Relaxed structures: Pnma LaBO3(011) on P63/mmc WSe2(0001)

1 cell of LaBO3(011) on 6 of WSe2(0001), with [100] along [1-100]; the film is strained by +2.1% and −1.6% in the plane and −0.2% along its normal. The learned potential PET-MAD placed the film on the substrate, for up to three pairs of terminations. DFT then relaxed up to 6 Å on each side of the interface, with the rest of the substrate held and the rest of the film rigid, and the same atoms of each slab alone.

The interface (20 B, 20 La, 60 O, 48 Se and 24 W atoms), relaxed in r2SCAN+rVV10:
172
Lattice="0 5.7146 0 -9.8979 0 0 0 0 60.48" pbc="T T F"
Se -8.242 0.946 7.253
Se -4.942 0.946 7.253
Se -1.643 0.946 7.253
Se -9.892 3.803 7.253
Se -6.592 3.803 7.253
Se -3.293 3.803 7.253
W -9.894 1.898 8.917
W -6.595 1.898 8.917
W -3.296 1.898 8.917
W -8.245 4.755 8.917
W -4.945 4.755 8.917
W -1.646 4.755 8.917
Se -8.245 0.945 10.577
Se -4.945 0.945 10.577
Se -1.646 0.945 10.577
Se -9.894 3.803 10.577
Se -6.595 3.803 10.577
Se -3.296 3.803 10.577
Se -6.599 1.905 13.893
Se -3.299 1.905 13.893
Se 0 1.905 13.893
Se -8.248 4.762 13.893
Se -4.949 4.762 13.893
Se -1.65 4.762 13.893
W -8.248 0.952 15.56
W -4.949 0.952 15.56
W -1.65 0.952 15.56
W -6.599 3.81 15.56
W -3.299 3.81 15.56
W 0 3.81 15.56
Se -6.599 1.905 17.226
Se -3.299 1.905 17.226
Se 0 1.905 17.226
Se -8.248 4.762 17.226
Se -4.949 4.762 17.226
Se -1.65 4.762 17.226
Se -8.248 0.952 20.435
Se -4.949 0.952 20.435
Se -1.65 0.952 20.435
Se -6.599 3.81 20.435
Se -3.299 3.81 20.435
Se 0 3.81 20.435
W -6.599 1.905 22.101
W -3.299 1.905 22.101
W 0 1.905 22.101
W -8.248 4.762 22.101
W -4.949 4.762 22.101
W -1.65 4.762 22.101
Se -8.248 0.952 23.767
Se -4.949 0.952 23.767
Se -1.65 0.952 23.767
Se -6.599 3.81 23.767
Se -3.299 3.81 23.767
Se 0 3.81 23.767
Se -3.304 0.006 27.045
Se -6.606 0.002 27.068
Se 0 0.003 27.066
Se -8.252 2.862 27.06
Se -4.956 2.861 27.064
Se -1.65 2.86 27.065
W -9.891 1.91 28.727
W -6.613 1.912 28.727
W -3.304 1.895 28.721
W -8.253 4.754 28.734
W -4.94 4.776 28.72
W -1.666 4.777 28.719
Se -3.303 0.008 30.409
Se -8.253 2.861 30.415
Se -4.943 2.872 30.372
Se -1.663 2.872 30.371
Se -6.596 5.704 30.383
Se -0.01 5.704 30.385
O -8.297 0.799 33.123
O -3.346 2.206 33.132
La -5.858 1.533 33.318
La -0.909 1.481 33.323
O -9.602 3.433 33.822
O -4.654 5.293 33.819
O -7.136 3.449 33.86
O -2.187 5.277 33.864
B -8.38 3.439 34.448
B -3.433 5.293 34.448
B -8.308 0.616 34.466
B -3.36 2.395 34.473
O -9.5 0.583 35.176
O -7.136 0.642 35.212
O -4.554 2.433 35.179
O -2.189 2.37 35.222
O -8.402 3.477 35.844
O -3.461 5.266 35.845
La -5.935 4.349 35.95
La -0.986 4.379 35.951
La -3.54 1.456 37.392
La -8.488 1.557 37.384
O -1.04 0.611 37.489
O -5.989 2.388 37.493
O -2.373 3.522 38.077
O -7.322 5.251 38.082
O -9.892 3.425 38.152
O -4.942 5.239 38.16
B -1.211 3.426 38.801
B -6.16 5.3 38.806
B -1.069 0.57 38.86
B -6.017 2.444 38.864
O -2.285 0.628 39.507
O -7.233 2.449 39.516
O -9.804 0.621 39.583
O -4.855 2.346 39.587
O -1.238 3.478 40.174
O -6.196 5.278 40.18
La -8.644 4.331 40.284
La -3.696 4.399 40.276
La -6.285 1.474 41.72
La -1.335 1.541 41.716
O -3.783 0.593 41.819
O -8.742 2.391 41.822
O -5.123 3.522 42.409
O -0.174 5.251 42.414
O -2.744 3.425 42.484
O -7.692 5.239 42.492
B -3.961 3.426 43.133
B -8.91 5.3 43.138
B -3.819 0.57 43.192
B -8.767 2.444 43.196
O -5.035 0.628 43.839
O -0.086 2.449 43.847
O -2.656 0.621 43.915
O -7.605 2.346 43.918
O -3.988 3.478 44.506
O -8.946 5.278 44.512
La -1.497 4.331 44.615
La -6.446 4.399 44.608
La -4.085 1.541 46.047
La -9.035 1.474 46.052
O -6.533 0.593 46.15
O -1.594 2.391 46.154
O -7.873 3.522 46.741
O -2.924 5.251 46.745
O -5.494 3.425 46.815
O -0.544 5.239 46.824
B -6.569 0.57 47.523
B -1.619 2.444 47.528
B -6.711 3.426 47.464
B -1.762 5.3 47.47
O -7.786 0.628 48.17
O -5.406 0.621 48.246
O -0.457 2.346 48.25
O -2.836 2.449 48.179
O -6.742 3.489 48.835
O -1.793 5.252 48.841
La -4.236 4.316 48.962
La -9.185 4.411 48.953
La -6.798 1.521 50.381
La -1.847 1.492 50.382
O -9.284 0.623 50.456
O -4.341 2.377 50.459
O -8.152 3.457 51.199
O -0.628 3.491 51.159
O -5.578 5.24 51.17
O -3.205 5.273 51.204
B -9.298 0.555 51.851
B -4.353 2.454 51.854
B -9.351 3.471 51.907
B -4.402 5.257 51.915
O -0.643 0.552 52.442
O -5.594 2.464 52.448
O -8.068 0.551 52.463
O -3.122 2.466 52.466
La -6.854 4.352 53.046
La -1.906 4.375 53.043
O -9.366 3.656 53.247
O -4.413 5.067 53.254

The strained slab of Pnma LaBO3(011) alone (20 B, 20 La and 60 O atoms), relaxed in r2SCAN+rVV10:
100
Lattice="0 5.7146 0 -9.8979 0 0 0 0 33.6" pbc="T T F"
O -8.32 0.805 6.732
O -3.369 2.214 6.738
La -5.876 1.529 6.945
La -0.928 1.493 6.948
O -9.616 3.424 7.479
O -7.148 3.433 7.505
O -4.668 5.311 7.478
O -2.2 5.301 7.51
B -8.329 0.62 8.076
B -3.381 2.401 8.082
B -8.39 3.433 8.099
B -3.443 5.306 8.101
O -9.52 0.593 8.792
O -7.156 0.64 8.823
O -4.573 2.431 8.795
O -2.209 2.381 8.831
O -8.405 3.485 9.494
O -3.463 5.264 9.496
La -5.946 4.353 9.584
La -0.996 4.383 9.584
La -3.55 1.462 11.026
La -8.498 1.558 11.018
O -1.046 0.617 11.123
O -5.995 2.39 11.127
O -2.38 3.526 11.713
O -7.33 5.254 11.717
O -0.002 3.429 11.787
O -4.95 5.242 11.795
B -1.219 3.429 12.436
B -6.167 5.303 12.442
B -1.077 0.574 12.495
B -6.025 2.448 12.499
O -2.293 0.632 13.142
O -9.812 0.624 13.218
O -4.863 2.349 13.222
O -7.241 2.453 13.151
O -1.246 3.481 13.809
O -6.204 5.281 13.815
La -8.652 4.334 13.919
La -3.704 4.403 13.912
La -6.292 1.477 15.356
La -1.343 1.544 15.351
O -3.791 0.597 15.454
O -8.75 2.395 15.457
O -5.13 3.526 16.044
O -0.182 5.254 16.049
O -2.752 3.429 16.119
O -7.7 5.242 16.127
B -3.827 0.574 16.827
B -8.775 2.448 16.831
B -3.969 3.429 16.768
B -8.918 5.303 16.773
O -5.043 0.632 17.474
O -2.664 0.624 17.55
O -0.093 2.453 17.482
O -7.613 2.349 17.553
O -3.996 3.481 18.141
O -8.954 5.281 18.147
La -6.454 4.403 18.243
La -1.504 4.334 18.25
La -9.043 1.477 19.687
La -4.093 1.544 19.682
O -6.541 0.597 19.785
O -1.602 2.395 19.789
O -7.881 3.526 20.376
O -2.932 5.254 20.38
O -5.502 3.429 20.45
O -0.552 5.242 20.459
B -6.719 3.429 21.099
B -1.77 5.303 21.105
B -6.577 0.574 21.158
B -1.627 2.448 21.163
O -7.794 0.632 21.805
O -2.844 2.453 21.814
O -5.414 0.624 21.881
O -0.465 2.349 21.885
O -6.75 3.493 22.47
O -1.801 5.255 22.476
La -4.244 4.319 22.597
La -9.193 4.415 22.588
La -6.806 1.525 24.016
La -1.855 1.495 24.017
O -9.292 0.626 24.091
O -4.349 2.381 24.094
O -8.16 3.461 24.834
O -0.636 3.494 24.794
O -5.586 5.243 24.805
O -3.213 5.276 24.839
B -9.306 0.559 25.486
B -4.361 2.457 25.489
B -9.359 3.475 25.542
B -4.41 5.26 25.55
O -8.076 0.554 26.098
O -0.651 0.556 26.077
O -5.602 2.468 26.083
O -3.13 2.469 26.101
La -6.862 4.355 26.681
La -1.914 4.378 26.678
O -9.374 3.659 26.882
O -4.421 5.071 26.889
